Relaxed structures: Pm-3m TmMg(110) on I41/amd HfSiO4(101)

3 cells of TmMg(110) on 2 of HfSiO4(101), with [1-11] along [010]; the film is strained by +1.3% and −3.2% in the plane and +0.8% along its normal. The learned potential PET-MAD placed the film on the substrate, for up to three pairs of terminations. DFT then relaxed up to 6 Å on each side of the interface, with the rest of the substrate held and the rest of the film rigid, and the same atoms of each slab alone.

The interface (20 Hf, 15 Mg, 80 O, 20 Si and 15 Tm atoms), relaxed in r2SCAN+rVV10:
150
Lattice="-3.8999 5.2712 0 -7.1246 -5.2712 0 0 0 48" pbc="T T F"
O -7.156 -3.673 6.994
O -9.506 -0.499 6.993
O -3.993 -0.499 6.993
O -5.543 1.598 6.994
Hf -8.136 -1.942 7.163
Hf -2.623 -1.941 7.163
O -8.148 2.126 7.453
O -2.636 2.126 7.453
Si -10.746 0.205 7.734
Si -5.234 0.205 7.734
O -6.575 -0.786 7.811
O -1.063 -0.786 7.811
Si -4.17 -3.084 9.03
Si -2.558 2.187 9.03
O -8.348 -2.097 9.177
O -2.836 -2.097 9.177
O -6.721 -4.971 9.413
O -5.108 0.3 9.413
O -5.437 -2.504 9.841
O -7.887 0.805 9.841
O -2.375 0.805 9.841
O -3.824 2.768 9.841
Hf -6.819 -0.966 10.128
Hf -1.307 -0.966 10.128
Hf -5.735 -4.242 11.202
Hf -4.123 1.03 11.202
O -7.164 -2.734 11.551
O -8.611 -0.78 11.551
O -3.099 -0.78 11.551
O -5.552 2.537 11.551
O -5.858 -0.256 11.814
O -0.346 -0.256 11.814
O -4.267 -3.157 12.305
Si -8.475 -2.192 12.325
Si -2.963 -2.192 12.325
O -2.654 2.115 12.305
O -6.027 -4.459 13.447
Si -5.719 -0.153 13.427
Si -0.207 -0.153 13.427
O -4.415 0.812 13.447
O -8.336 -2.089 13.938
O -2.823 -2.089 13.938
O -5.58 -1.559 14.224
O -7.023 0.392 14.224
O -1.51 0.392 14.224
O -3.967 3.712 14.224
Hf -4.575 -3.385 14.53
Hf -2.963 1.886 14.53
Hf -7.331 -1.346 15.633
Hf -1.819 -1.346 15.633
O -6.327 -3.171 15.939
O -8.783 0.149 15.939
O -3.271 0.149 15.939
O -4.714 2.1 15.939
O -3.571 -2.642 16.226
O -1.958 2.629 16.226
Si -6.187 -4.578 16.736
O -5.879 -0.271 16.716
O -0.367 -0.271 16.716
Si -4.575 0.693 16.736
Si -8.944 -2.539 17.839
Si -3.431 -2.539 17.839
O -7.64 -1.574 17.858
O -2.127 -1.574 17.858
O -6.048 -4.475 18.349
O -4.436 0.796 18.349
O -4.735 -1.994 18.635
O -7.192 1.326 18.635
O -1.68 1.326 18.635
O -3.123 3.277 18.635
Hf -6.187 -0.5 18.942
Hf -0.675 -0.5 18.942
Hf -5.044 -3.732 20.044
Hf -3.431 1.54 20.044
O -6.496 -2.237 20.351
O -7.939 -0.286 20.351
O -2.427 -0.286 20.351
O -4.883 3.034 20.351
O -6.795 -5.027 20.637
O -5.183 0.244 20.637
O -3.592 -2.657 21.128
Si -7.8 -1.692 21.147
Si -2.288 -1.692 21.147
O -1.979 2.614 21.128
Si -6.656 -4.925 22.25
O -5.352 -3.96 22.27
Si -5.044 0.347 22.25
O -3.74 1.311 22.27
O -7.661 -1.587 22.766
O -6.058 3.67 22.765
O -4.904 -1.061 23.046
O -6.358 0.885 23.034
O -0.847 0.892 23.018
O -3.298 4.206 23.028
Hf -7.806 2.376 23.365
Hf -2.281 2.399 23.354
Hf -1.177 -0.838 24.438
Hf -6.644 -0.843 24.459
O -2.614 0.667 24.703
O -5.633 -2.661 24.791
O -8.115 0.63 24.788
O -4.01 2.661 24.81
O -8.352 -2.191 25.097
O -6.83 3.08 25.1
O -6.833 -5.02 25.441
O -5.198 0.316 25.476
Si -5.517 -4.078 25.579
Si -3.864 1.236 25.556
Si -8.224 -2.032 26.709
Si -2.867 -1.999 26.718
O -6.94 -1.035 26.746
O -1.612 -0.94 26.66
O -9.324 1.251 27.198
O -3.637 1.265 27.161
O -9.588 -1.529 27.416
O -4.215 -1.525 27.482
O -7.915 -3.344 27.645
O -6.321 2.001 27.633
Hf -3.904 5.16 27.619
Hf -5.42 0.153 27.667
Tm -5.838 -2.81 28.976
Tm -2.729 2.101 29.012
Tm -6.136 2.621 29.808
Mg -7.951 -0.225 30.253
Mg -0.432 -0.198 30.453
Mg -4.463 -0.108 30.491
Mg -7.856 -2.876 32.309
Mg -4.354 -2.821 32.355
Mg -4.324 2.38 32.524
Tm -2.464 -0.286 32.919
Tm -9.758 -0.279 32.981
Tm -6.236 -0.14 32.985
Tm -6.041 -2.865 35.466
Mg -7.991 -0.229 35.466
Mg -4.316 -0.229 35.466
Mg -0.641 -0.229 35.466
Tm -6.266 2.406 35.466
Tm -2.591 2.406 35.466
Mg -7.874 -2.862 38.165
Mg -4.199 -2.862 38.165
Tm -9.832 -0.232 38.214
Tm -6.157 -0.232 38.214
Tm -2.483 -0.232 38.214
Mg -4.424 2.41 38.165
Tm -6.045 -2.873 40.81
Tm -6.27 2.398 40.81
Tm -2.595 2.398 40.81
Mg -7.995 -0.236 40.919
Mg -4.32 -0.236 40.919
Mg -0.645 -0.236 40.919

The strained slab of Pm-3m TmMg(110) alone (15 Mg and 15 Tm atoms), relaxed in r2SCAN+rVV10:
30
Lattice="-3.8999 5.2712 0 -7.1246 -5.2712 0 0 0 24" pbc="T T F"
Mg -8.169 -0.055 6.574
Mg -4.494 -0.055 6.574
Mg -0.819 -0.055 6.574
Tm -6.219 -2.691 6.916
Tm -6.444 2.581 6.916
Tm -2.769 2.581 6.916
Tm -10.006 -0.054 9.269
Tm -6.331 -0.054 9.269
Tm -2.656 -0.054 9.269
Mg -8.056 -2.689 9.466
Mg -4.381 -2.689 9.466
Mg -4.606 2.582 9.466
Tm -6.218 -2.687 12.02
Mg -8.168 -0.051 12.02
Mg -4.493 -0.051 12.02
Mg -0.819 -0.051 12.02
Tm -6.443 2.584 12.02
Tm -2.768 2.584 12.02
Mg -8.051 -2.683 14.72
Mg -4.377 -2.683 14.72
Mg -4.602 2.588 14.72
Tm -10.01 -0.053 14.768
Tm -6.335 -0.053 14.768
Tm -2.66 -0.053 14.768
Tm -6.223 -2.695 17.364
Tm -6.448 2.576 17.364
Tm -2.773 2.576 17.364
Mg -8.173 -0.057 17.473
Mg -4.498 -0.057 17.473
Mg -0.823 -0.057 17.473
